Relaxed surfaces of Th3AsSb3 (R3c)

Miller indices refer to the conventional cell with roughly a = 13.2 Å, c = 8.0 Å. A slab's termination, or an adsorbate's site, needn't be the most stable one. Unless it was free, the lattice is the bulk crystal's, which may come from another functional.

A (02-21) slab (6 As, 18 Sb and 18 Th atoms), relaxed in r2SCAN+rVV10 with the first 17 atoms held:
42
Lattice="9.2859 0 0 -0.1027 9.2854 0 0 0 29.6036" pbc="T T F"
Sb 3.942 0.751 12.509
Sb 0.714 8.594 12.452
Th 6.933 9.23 12.961
Sb 7.729 3.064 13.33
As 6.201 6.27 13.337
Th 4.663 3.565 13.972
Th 9.153 5.885 14.098
Sb 1.569 3.104 14.774
Sb 2.978 6.246 14.83
Th 2.24 0.045 15.282
Sb 5.351 0.773 15.651
As 8.471 8.565 15.658
Th 5.783 6.997 16.293
Th 8.156 2.227 16.419
Sb 5.357 3.899 17.095
Sb 8.482 5.342 17.151
Th 2.29 4.536 17.603
Sb 5.58 3.741 7.834
Th 2.745 4.464 8.566
Sb 3.027 7.627 8.579
As 1.781 1.734 8.853
Th 4.654 1.089 9.426
Th 0.09 8.491 9.452
Sb 6.289 7.724 10.031
Sb 7.722 1.672 10.147
Th 6.772 4.646 10.634
Sb 0.586 5.501 10.794
As 3.911 3.964 11.168
Th 1.198 2.469 11.636
Th 3.523 6.938 11.704
As 1.584 1.592 17.915
Sb 2.96 7.629 17.897
Th -0.052 8.257 18.778
Th 4.5 1.078 18.892
Sb 7.633 1.601 19.688
Th 6.81 4.607 19.687
Sb 6.146 7.672 19.66
As 3.938 3.718 20.305
Th 1.212 2.574 20.608
Sb 0.444 5.595 20.555
Th 3.382 6.571 20.729
Sb 2.272 9.263 21.43

A (11-20) slab (4 As, 12 Sb and 12 Th atoms), relaxed in r2SCAN+rVV10:
28
Lattice="7.9524 0 0 2.6508 7.6237 0 0 0 28.905" pbc="T T F"
Sb 4.337 7.405 7.824
Sb 8.488 4.949 8.827
Th 4.556 0.172 8.985
Th 8.526 1.922 9.726
Sb 5.472 3.126 9.816
Th 3.373 5.516 10.27
As 6.711 0.002 11.199
As 5.42 7.599 11.259
Th 7.293 5.215 11.962
Sb 1.828 3.264 12.239
Th 4.678 1.817 12.68
Sb 4.437 5.063 13.397
Th 0.716 0.433 13.542
Sb 8.401 6.885 14.445
Sb 7.076 3.073 14.46
Th 2.041 4.245 15.363
Sb 3.111 1.251 15.508
Th 6.003 5.629 16.225
Sb 3.153 7.076 16.666
Th 5.967 1.403 16.943
As 4.095 3.788 17.646
As 8.036 3.813 17.706
Th 2.048 1.704 18.635
Sb 6.798 6.938 19.088
Th 9.851 5.734 19.179
Th 5.881 3.983 19.92
Sb 7.162 1.137 20.078
Sb 3.012 3.593 21.081

A (02-21) slab (6 As, 18 Sb and 18 Th atoms), relaxed in r2SCAN+rVV10 with the first 16 atoms held:
42
Lattice="9.2859 0 0 -0.1027 9.2854 0 0 0 29.0953" pbc="T T F"
Sb 8.482 5.342 12
Th 2.29 4.536 12.452
As 1.558 1.575 12.829
Sb 2.984 7.654 12.821
Th -0.083 8.156 13.464
Th 4.51 1.19 13.59
Sb 7.621 1.551 14.322
Sb 6.11 7.695 14.265
Th 6.78 4.635 14.774
As 3.828 3.87 15.15
Sb 0.605 5.364 15.143
Th 1.14 2.303 15.785
Th 3.41 6.818 15.911
Sb 3.84 0.648 16.643
Sb 0.611 8.49 16.586
Th 6.83 9.126 17.095
Sb 7.63 2.923 7.991
Th 7.164 9.112 8.173
As 6.333 6.367 8.277
Th 4.727 3.858 8.954
Th 9.11 5.6 9.014
Sb 1.658 2.993 9.464
Sb 2.902 6.389 9.494
Th 2.199 0.029 10.314
Sb 5.254 0.824 10.272
As 8.529 8.514 10.56
Th 5.746 7.06 11.124
Th 8.199 2.234 11.183
Sb 5.361 3.919 11.947
Sb 7.572 2.984 17.423
As 6.164 6.146 17.439
Th 4.498 3.483 18.237
Th 9.147 5.741 18.321
Sb 1.447 2.952 19.061
Sb 2.944 6.23 19.104
Th 2.031 9.21 19.197
As 8.448 8.481 19.731
Sb 5.123 0.675 19.899
Th 5.894 6.95 20.22
Th 7.872 2.095 20.336
Sb 5.571 4.018 21.38
Sb 8.186 5.078 21.402

A (01-12) slab (6 As, 18 Sb and 18 Th atoms), relaxed in r2SCAN+rVV10 with the first 18 atoms held:
42
Lattice="8.0714 0 0 0 13.2047 0 0 0 26.7951" pbc="T T F"
Sb 5.866 8.877 11.474
Sb 1.83 10.93 11.474
As 7.175 0 11.566
As 3.14 6.602 11.566
Th 0.78 8.163 12.765
Th 4.816 11.644 12.765
Th 6.139 2.37 13.225
Th 2.103 4.233 13.225
Sb 3.13 1.067 13.329
Sb 7.165 5.536 13.329
Th 4.657 7.411 14.113
Th 0.621 12.396 14.113
Sb 2.815 9.944 14.623
Sb 6.851 9.863 14.623
Sb 0.525 2.275 15.229
Sb 4.56 4.328 15.229
As 5.87 0 15.321
As 1.834 6.602 15.321
As 4.447 6.738 8.061
As 0.411 13.069 8.061
Th 6.326 1.305 9.177
Th 2.29 5.297 9.177
Sb 0.425 7.79 9.165
Sb 4.461 12.017 9.165
Th 3.4 8.959 9.552
Th 7.436 10.848 9.552
Th 2 0.68 10.347
Th 6.036 5.922 10.347
Sb 4.201 3.201 10.575
Sb 0.165 3.401 10.575
Th 3.408 1.657 16.501
Th 7.443 4.946 16.501
Th 0.769 9.215 17.068
Th 4.805 10.592 17.068
Sb 5.972 7.592 17.169
Sb 1.936 12.215 17.169
Th 7.443 0.895 17.799
Th 3.407 5.708 17.799
Sb 5.467 3.22 18.432
Sb 1.431 3.382 18.432
Sb 3.089 8.58 18.964
Sb 7.125 11.227 18.964

A (21-31) slab (6 As, 18 Sb and 18 Th atoms), relaxed in r2SCAN+rVV10 with the first 18 atoms held:
42
Lattice="8.0714 0 0 0.1181 13.059 0 0 0 26.9548" pbc="T T F"
Sb 0.525 6.534 11.527
Sb 4.554 13.024 11.55
As 7.175 2.223 11.637
Sb 3.13 4.284 11.608
Sb 5.545 9.79 12.198
Sb 1.509 9.75 12.267
Th 7.563 12.275 12.621
Th 3.51 7.287 12.795
As 5.87 5.464 13.535
Sb 1.83 0.994 13.553
Th 4.816 2.469 13.59
Th 0.621 4.012 13.622
Th 7.387 8.07 14.125
Th 3.527 11.333 14.228
Sb 1.824 6.445 15.347
Sb 5.984 13.015 15.324
As 4.564 8.704 15.434
Sb 0.518 10.765 15.405
Sb 5.581 11.175 7.828
As 1.594 8.5 8.124
Sb 0.11 3.437 8.361
Sb 4.113 3.14 8.472
Th 2.16 5.792 8.915
Th 6.204 0.865 9.033
Th 7.459 9.357 9.631
Sb 4.747 7.474 9.722
Th 3.292 10.355 9.671
As 0.642 12.168 9.811
Th 1.879 1.658 10.325
Th 6.1 4.76 10.428
Sb 2.949 3.116 16.372
Th 4.891 5.831 16.423
Sb 6.965 3.276 16.46
Th 0.803 0.573 16.595
Th 2.219 8.985 17.323
Th 6.08 10.482 17.337
As 3.365 11.856 17.478
Sb 7.341 7.592 17.684
Th 4.959 1.196 17.883
Th 1.093 5.089 17.936
Sb 3.395 6.747 19.101
Sb 7.378 12.687 19.152

A (12-32) slab (8 As, 24 Sb and 24 Th atoms), relaxed in r2SCAN+rVV10 with the first 25 atoms held:
56
Lattice="9.2859 0 0 -4.5403 14.7306 0 0 0 27.0673" pbc="T T F"
Th -2.29 11.509 11.504
Sb 6.2 2.03 11.646
Th 0.133 7.756 11.638
As 3.085 6.911 11.754
As -3.828 14.276 11.754
Th 5.773 5.223 11.862
Sb 0.803 10.819 12.119
Sb 3.074 3.382 12.155
Sb 6.308 8.331 12.217
Th -0.02 2.474 12.329
Th 2.506 13.671 12.354
Sb -0.605 13.783 13.163
Th 3.503 9.469 13.405
Sb -0.714 5.318 13.663
Th 2.353 5.591 14.43
Th 4.776 1.837 14.564
Sb -2.984 10.842 14.573
As 7.728 0.993 14.68
As 0.815 8.358 14.68
Th -3.41 14.036 14.788
Sb 5.446 4.901 15.046
Sb 1.665 2.412 15.144
Sb 3.176 12.194 15.081
Th -2.137 7.753 15.281
Th 0.083 11.286 15.256
Sb 4.068 3.08 7.759
Sb 1.669 8.015 8.597
Th 7.005 2.788 8.81
As 5.26 5.265 8.842
Sb 0.826 2.02 8.97
As -1.618 12.859 8.959
Th 4.924 13.735 9.02
Sb 1.809 14.25 9.043
Th 0.871 11.083 9.058
Sb -1.635 9.248 9.178
Th 2.25 4.95 9.502
Th 4.684 8.197 9.555
Sb -0.769 5.073 10.237
Th 3.538 0.731 10.29
Sb 3.904 11.132 10.525
Sb 3.996 7.93 16.291
Th -1.091 3.591 16.496
Sb -0.533 14.149 16.556
Th 4.848 10.791 17.304
Th 2.515 14.47 17.34
As -1.574 9.77 17.498
As 5.45 2.453 17.613
Th 1.012 8.156 17.584
Sb 1.736 4.981 17.718
Th 4.838 5.307 17.933
Th 2.464 1.784 17.984
Sb -1.582 6.369 18.187
Sb -3.725 13.713 18.235
Sb 1.852 11.228 18.384
Th -1.062 12.183 18.788
Sb -0.488 1.733 19.05

A (10-10) slab (6 As, 18 Sb and 18 Th atoms), relaxed in r2SCAN+rVV10 with the first 18 atoms held:
42
Lattice="7.9524 0 0 0 13.2047 0 0 0 26.9279" pbc="T T F"
Sb 0.421 5.536 11.494
Sb 4.397 7.669 11.494
Sb 5.722 3.341 11.622
Sb 1.746 9.863 11.622
Th 3.31 5.041 12.901
Th 7.287 8.163 12.901
Th 4.636 0.809 13.194
Th 0.66 12.396 13.194
Sb 1.746 2.275 13.47
Sb 5.722 10.93 13.47
Th 7.287 4.233 14.302
Th 3.31 8.972 14.302
As 1.403 6.602 14.736
As 5.379 6.602 14.736
Sb 7.048 1.067 15.306
Sb 3.071 12.138 15.306
Sb 4.397 3.261 15.434
Sb 0.421 9.944 15.434
Sb 7.127 3.345 7.84
Sb 3.151 9.859 7.84
Th 4.873 1.755 9.197
Sb 3.087 4.387 9.248
Sb 7.063 8.817 9.248
Th 0.897 11.45 9.197
Th 5.952 5.717 9.479
Th 1.975 7.488 9.479
Th 0.715 2.478 10.469
Th 4.692 10.727 10.469
As 2.788 0.074 10.61
As 6.764 13.13 10.61
Th 1.909 1.524 16.706
Th 5.886 11.681 16.706
Th 3.303 5.958 17.057
Th 7.279 7.247 17.057
Sb 0.516 4.243 17.345
Sb 4.493 8.962 17.345
Th 5.983 2.198 18.053
Th 2.007 11.007 18.053
As 3.978 0.114 18.394
As 0.002 13.091 18.394
Sb 5.619 5.183 18.966
Sb 1.643 8.022 18.966

A (10-10) slab (6 As, 18 Sb and 18 Th atoms), relaxed in r2SCAN+rVV10 with the first 18 atoms held:
42
Lattice="7.9524 0 0 0 13.2047 0 0 0 26.9279" pbc="T T F"
Sb 0.421 5.536 11.494
Sb 4.397 7.669 11.494
Sb 5.722 3.341 11.622
Sb 1.746 9.863 11.622
Th 3.31 5.041 12.901
Th 7.287 8.163 12.901
Th 4.636 0.809 13.194
Th 0.66 12.396 13.194
Sb 1.746 2.275 13.47
Sb 5.722 10.93 13.47
Th 7.287 4.233 14.302
Th 3.31 8.972 14.302
As 1.403 6.602 14.736
As 5.379 6.602 14.736
Sb 7.048 1.067 15.306
Sb 3.071 12.138 15.306
Sb 4.397 3.261 15.434
Sb 0.421 9.944 15.434
Sb 7.117 3.332 7.842
Sb 3.141 9.872 7.842
Th 4.857 1.75 9.203
Th 0.881 11.454 9.203
Sb 3.079 4.388 9.261
Sb 7.055 8.816 9.261
Th 5.949 5.71 9.482
Th 1.973 7.494 9.482
Th 0.708 2.467 10.467
Th 4.684 10.738 10.467
As 2.777 0.067 10.629
As 6.754 13.137 10.629
Th 1.895 1.533 16.703
Th 5.872 11.671 16.703
Th 3.351 5.926 17.02
Th 7.327 7.279 17.02
Sb 0.498 4.27 17.379
Sb 4.474 8.935 17.379
Th 5.976 2.161 18.043
Th 2 11.043 18.043
As 3.96 0.113 18.402
As 7.937 13.091 18.402
Sb 5.748 5.189 18.947
Sb 1.772 8.016 18.947

A (13-41) slab (8 As, 24 Sb and 24 Th atoms), relaxed in r2SCAN+rVV10 with the first 22 atoms held:
56
Lattice="9.2859 0 0 4.4377 14.6321 0 0 0 26.5604" pbc="T T F"
Th 3.41 7.949 11.172
Sb 7.621 2.45 11.336
Sb 9.897 9.749 11.282
As 3.828 4.912 11.385
Th 4.458 14.267 11.373
Th 6.83 10.514 11.562
Sb 10.65 14.085 12.279
Th 1.14 3.627 12.485
As 6.098 7.825 12.858
Th 9.05 7.702 13.702
Th 11.32 11.345 13.732
Sb 3.84 2.33 13.824
Sb 7.627 4.783 13.869
Sb 5.145 12.152 13.851
Th 7.951 13.776 14.118
Sb 0.714 0.943 14.228
Th 4.56 5.462 14.319
Sb 2.875 8.276 14.282
As 8.368 10.739 14.331
Th 6.933 1.708 14.508
Sb 10.753 5.279 15.225
Th 5.681 9.454 15.431
Sb 5.284 0.489 7.842
Sb 8.657 5.205 7.798
Sb 2.787 8.143 7.877
Sb 7.78 11.24 8.038
Th 4.667 10.651 8.076
Sb 5.327 3.885 8.21
Th 6.784 14.25 8.181
Th 7.979 2.155 8.318
As 13.154 13.644 8.348
Th 9.027 8.249 8.582
Th 2.423 4.907 8.777
Sb 6.016 8.164 9.316
Th 10.415 12.514 9.533
As 1.559 2.097 9.677
Th 4.475 1.909 10.681
Th 6.767 5.489 10.723
Sb 3.735 11.152 10.914
Sb 9.876 6.31 10.961
Sb 7.562 13.559 11.017
As 10.663 13.593 15.731
Th 4.31 13.477 16.584
Th 2.014 2.566 16.705
Sb 5.124 3.469 16.851
Sb 8.47 8.17 16.893
Sb 12.215 10.564 16.994
Th 8.04 4.941 17.06
Th 9.118 11.258 17.052
Sb 5.311 6.769 17.23
As 8.434 1.731 17.338
Th 11.508 7.334 17.317
Sb 7.404 14.123 17.462
Th 5.804 0.765 17.916
Sb 6.169 11.497 18.171
As 10.56 4.809 18.495

A (32-51) slab (10 As, 30 Sb and 30 Th atoms), relaxed in r2SCAN+rVV10 with the first 31 atoms held:
70
Lattice="8.0714 0 0 -2.4936 19.9052 0 0 0 29.638" pbc="T T F"
Th 4.816 3.044 12.172
Sb 1.83 1.59 12.417
Sb 0.518 11.534 12.371
As 4.564 9.517 12.793
Th 0.898 14.709 12.964
Sb 1.824 7.284 13.138
Th 0.915 18.954 13.599
As 3.258 13.06 14.039
Th 4.775 15.731 14.121
Th 4.833 6.753 14.333
Sb 5.866 0.909 14.354
Sb 2.815 4.233 14.392
Th 6.081 11.652 14.4
Sb 6.851 4.207 14.468
Th 2.204 10.131 14.663
Sb -0.781 8.676 14.908
Sb -2.094 18.62 14.863
As 1.952 16.603 15.284
Th 0.78 1.89 15.455
Sb -0.788 14.37 15.63
Th 0.797 6.135 16.09
As 3.14 0.241 16.53
Th 4.657 2.912 16.612
Sb 3.254 7.995 16.845
Th 2.221 13.839 16.824
Sb 0.203 11.319 16.883
Th 3.469 18.738 16.892
Sb 4.239 11.293 16.959
Th -0.408 17.217 17.155
Sb 5.859 5.801 17.354
Sb 4.678 15.762 17.4
As -0.941 15.011 8.203
As -1.923 18.756 9.15
Sb 5.561 10.05 9.332
Th 1.663 1.586 9.398
Th -0.409 12.422 9.446
Sb 1.513 9.708 9.487
Th 0.608 17.179 9.543
Sb 2.902 4.527 9.796
Sb 2.191 14.326 9.792
Th 5.023 15.942 9.768
As 7.193 2.435 10.445
Sb 4.322 0.173 10.468
Th 3.617 7.639 10.497
Th 3.463 11.732 11.1
As 5.976 6.077 11.583
Th -0.741 8.71 11.63
Sb 5.962 13.685 11.813
Th 4.862 19.582 11.76
Th 0.599 4.532 11.942
Sb 2.889 17.042 11.919
Sb -1.119 17.03 12.096
As 1.787 3.819 17.757
Sb 7.178 1.607 18.008
Th 6.27 8.81 17.96
Th 6.254 13.267 18.409
As 0.63 7.333 19.14
Th 2.389 10.005 19.08
Th 2.086 1.158 19.289
Th 3.304 5.983 19.307
Sb 0.516 15.042 19.352
Th -0.54 4.452 19.587
Sb 5.716 18.36 19.614
Sb 1.619 18.606 19.644
Sb 3.501 12.958 20.05
Sb 4.574 3.151 20.111
Th 3.345 16.044 20.115
Sb 4.618 8.49 20.607
Th 6.363 0.655 20.763
Sb 0.563 2.531 21.713

A (41-50) slab (10 As, 30 Sb and 30 Th atoms), relaxed in r2SCAN+rVV10 with the first 28 atoms held:
70
Lattice="7.9524 0 0 2.6508 20.1705 0 0 0 28.4775" pbc="T T F"
Th 3.31 9.449 11.873
Sb 7.048 14.842 11.858
Th 4.636 1.223 12.328
Sb 1.746 2.714 12.322
Sb 3.071 12.747 12.261
Th 3.31 19.805 12.634
As 1.403 7.204 12.748
As 5.379 7.204 12.748
Th 7.287 4.795 12.769
Sb 8.373 10.617 12.801
Th 9.937 15.594 13.146
Sb 8.373 18.418 13.181
Th 5.961 12.528 13.736
Sb 4.397 4.054 14.064
Sb 7.048 1.876 14.353
Th 5.961 16.652 14.369
Th 7.287 8.427 14.823
Sb 4.397 9.918 14.817
Sb 5.722 19.951 14.756
Th 3.31 6.839 15.129
As 4.054 14.407 15.243
As 8.03 14.407 15.243
Th 1.985 11.998 15.264
Sb 3.071 17.82 15.296
Th 1.985 2.627 15.642
Sb 8.373 5.451 15.677
Th 8.612 19.731 16.232
Sb 7.048 11.258 16.559
Sb 5.728 16.36 7.91
Sb 1.838 9.703 9.042
Th 3.477 18.155 9.043
Sb 4.093 7.846 9.263
Sb 9.682 15.537 9.56
Th 0.387 2.295 9.659
Sb 8.451 5.435 9.652
Th 4.629 14.298 9.94
As 9.364 20.022 10.15
As 5.282 20.143 10.178
Sb 5.554 3.472 10.285
Th 8.633 12.471 10.274
Th 7.269 17.725 10.28
Sb 5.773 11.253 10.367
Th 7.287 8.325 10.648
Th 3.295 5.406 11.26
Sb 4.408 16.991 11.696
Sb 1.73 9.076 16.775
Th 5.955 3.698 16.905
Sb 5.738 6.963 17.154
Sb 7.052 17.146 17.229
Th 9.94 15.587 17.459
Th 5.961 14.117 17.551
As 7.996 1.395 17.67
As 4.019 1.453 17.667
Th 4.606 19.156 17.832
Sb 3.084 4.846 18.028
Th 4.57 9.824 18.046
Sb 3.193 12.615 18.266
Th 8.576 6.803 18.684
Sb 9.667 18.447 19.183
Th 8.702 10.842 19.273
Sb 4.323 16.208 19.436
Th 1.87 2.402 19.614
Th 5.887 1.103 19.826
Sb 8.093 14.032 19.892
As 6.707 8.812 20.029
Sb 7.062 4.165 20.091
Th 4.805 6.632 20.056
As 2.675 8.553 20.085
Th 7.086 17.004 20.286
Sb 5.826 19.971 20.859
